Relaxed crystal structures

Zr4Os2C (Fd-3m), relaxed in r2SCAN:
{"group": "Fd-3m", "origin": 2, "cell": {"a": 12.46}, "sites": [["Zr", "16c", 0, 0, 0], ["Zr", "48f", 0.4379, 0.125, 0.125], ["Os", "32e", 0.209, 0.209, 0.209], ["C", "16d", 0.5, 0.5, 0.5]]}
